Relaxed surfaces of LiF4Br (P4/nmm)

Miller indices refer to the conventional cell with roughly a = 6.9 Å, c = 3.8 Å. A slab's termination, or an adsorbate's site, needn't be the most stable one. Unless it was free, the lattice is the bulk crystal's, which may come from another functional.

A (001) slab (6 Br, 24 F and 6 Li atoms), relaxed in r2SCAN+rVV10 with the first 12 atoms held:
36
Lattice="6.9665 0 0 0 6.9665 0 0 0 23.5985" pbc="T T F"
F 5.225 0.16 10.807
F 5.225 3.323 10.807
F 0.16 5.225 10.807
F 3.323 5.225 10.807
Br 5.225 5.225 10.829
Li 5.225 1.742 11.799
Li 1.742 5.225 11.799
Br 1.742 1.742 12.77
F 3.643 1.742 12.792
F 6.807 1.742 12.792
F 1.742 3.643 12.792
F 1.742 6.807 12.792
F 5.225 0.167 7.002
F 5.225 3.317 7.002
F 0.167 5.225 7.002
F 3.317 5.225 7.002
Br 5.225 5.225 7.012
Li 5.225 1.742 8.021
Li 1.742 5.225 8.021
Br 1.742 1.742 8.979
F 3.644 1.742 9.008
F 6.806 1.742 9.008
F 1.742 3.644 9.008
F 1.742 6.806 9.008
F 5.225 0.161 14.591
F 5.225 3.323 14.591
F 0.161 5.225 14.591
F 3.323 5.225 14.591
Br 5.225 5.225 14.619
Li 5.225 1.742 15.578
Li 1.742 5.225 15.578
Br 1.742 1.742 16.587
F 3.65 1.742 16.597
F 6.8 1.742 16.597
F 1.742 3.65 16.597
F 1.742 6.8 16.597
